Relaxed structures from a DFT study of C on Si's site next to Ga on Si's site in SiO2 (P3221)

They can include metastable forms, forms that only their symmetry keeps from distorting, and reference structures, such as a clean host or a free molecule. Many lattices were held, and may come from another functional. Learned potentials proposed many of the starting structures, and made any amorphous part.

A supercell with the defect (1 C, 1 Ga, 96 O and 46 Si atoms, charge -1), relaxed in r2SCAN:
144
Lattice="-12.2981 4.2602 0 -2.4596 -12.7805 0 7.3788 4.2602 10.8321" pbc="T T T"
Si -3.622 -6.273 0.001
C -13.567 -6.222 0.002
Si -6.082 -1.983 0.001
Si -8.526 2.322 0.055
O -12.24 -6.054 0.451
O -4.55 -10.263 0.557
O -9.529 -1.743 0.615
O -4.618 -1.726 0.629
O -7.016 2.448 0.643
O -7.22 -6.047 0.721
O -2.209 -5.988 0.717
O -11.961 2.442 0.653
O -2.015 -10.942 1.127
O -4.702 -6.766 1.098
O -9.766 -6.697 1.053
O -2.145 -2.519 1.128
O -7.076 -2.508 1.165
O -12.009 -2.403 1.161
O -9.474 1.697 1.231
O -4.542 1.75 1.177
Si -3.514 -10.719 1.711
Si -11.241 -6.465 1.673
Si -6.128 -6.524 1.808
Si -1.159 -6.471 1.844
Si -8.547 -2.266 1.787
Si -3.59 -2.226 1.777
Si -6.022 1.949 1.801
Si -10.947 1.967 1.824
O -9.102 -3.645 2.407
O -4.141 -3.588 2.44
O -6.551 0.563 2.442
O -1.576 0.682 2.387
O -6.593 -7.912 2.486
O -11.64 -7.807 2.468
O -1.641 -7.845 2.52
O -11.48 0.589 2.475
O -11.129 -5.27 2.78
O -3.525 -9.607 2.888
O -6.002 -5.379 2.939
O -3.471 -1.073 2.902
O -1.097 -5.359 3.013
O -8.477 -1.154 2.958
O 1.385 -1.175 2.998
O -5.975 3.054 2.982
Si -10.108 -4.258 3.519
Si -2.533 0.073 3.544
Si -7.544 -8.55 3.626
Si -2.619 -8.497 3.624
Si -5.07 -4.236 3.593
Si -0.138 -4.233 3.646
Si -7.536 -0.009 3.593
Si -10.008 4.253 3.645
O -8.53 -7.428 4.224
O -10.947 -3.071 4.227
O -6.016 -3.104 4.244
O -1.063 -3.059 4.248
O -8.47 1.149 4.216
O -3.484 1.202 4.201
O -3.584 -7.395 4.3
O 1.328 1.069 4.368
O -9.217 -4.966 4.667
O -4.116 -4.866 4.729
O -1.613 -0.544 4.721
O -1.706 -9.169 4.775
O 0.776 -4.85 4.832
O -6.638 -0.612 4.788
O -8.993 3.638 4.758
O -4.172 3.644 4.821
Si -8.59 -6.28 5.361
Si 1.302 -6.254 5.435
Si -3.658 -6.238 5.441
Si -6.067 -1.985 5.414
Si -1.141 -1.928 5.401
Si -8.523 2.234 5.416
Si -3.608 2.26 5.421
Si 1.284 2.257 5.461
O -7.126 -5.997 5.965
O -4.599 -1.686 5.993
O -2.182 -6.031 6.065
O -9.54 -1.769 6.096
O 0.317 -1.709 6.056
O -7.078 2.356 6.123
O -2.152 2.537 6.059
O 2.757 2.524 6.065
O 0.284 -6.781 6.577
O -4.688 -6.667 6.601
O -7.06 -2.5 6.581
O 2.739 -2.507 6.56
O -2.149 -2.398 6.558
O -4.596 1.689 6.571
O -7.09 6.003 6.565
O 0.304 1.822 6.668
Si -6.177 -6.456 7.221
Si -1.176 -6.53 7.224
Si -8.509 -2.272 7.246
Si 1.29 -2.257 7.219
Si -3.638 -2.242 7.189
Si 3.76 1.998 7.22
Si -6.039 1.891 7.278
Si -1.179 2.054 7.256
O -4.216 4.856 7.737
O -9.046 -3.668 7.848
O -4.16 -3.621 7.756
O 3.217 0.611 7.839
O -1.699 -7.911 7.874
O 0.751 -3.635 7.858
O -1.711 0.665 7.863
O -6.467 0.51 8.01
O -3.584 -1.102 8.347
O -6.276 -5.436 8.435
O -1.09 -5.416 8.388
O 3.875 -5.432 8.427
O 1.365 -1.154 8.4
O -5.984 3.052 8.404
O 3.851 3.093 8.404
O -1.155 3.173 8.421
Si 2.338 -8.538 9.031
Si -0.174 -4.261 9.031
Si -2.657 0.023 9.006
Si 2.303 -0.001 9.022
Si -5.067 4.259 8.968
Ga -5.216 -4.138 9.14
Si -0.197 4.31 9.055
Si -7.454 -0.103 9.153
O -6.012 5.384 9.64
O 1.393 -7.388 9.657
O 3.917 -3.151 9.701
O -1.112 -3.125 9.678
O 1.382 1.149 9.676
O -3.586 1.16 9.677
O -1.094 5.489 9.677
O -6.298 -2.787 9.793
O -1.688 -0.594 10.145
O -4.093 3.69 10.133
O 0.778 -4.883 10.184
O 3.257 -0.633 10.161
O 5.73 3.634 10.201
O 0.74 3.653 10.203
O -4.142 -4.777 10.447
O -6.669 -0.674 10.474
Si 1.343 -6.259 10.813
Si -1.264 -1.993 10.821
Si 6.265 2.238 10.812
Si -3.619 2.308 10.814
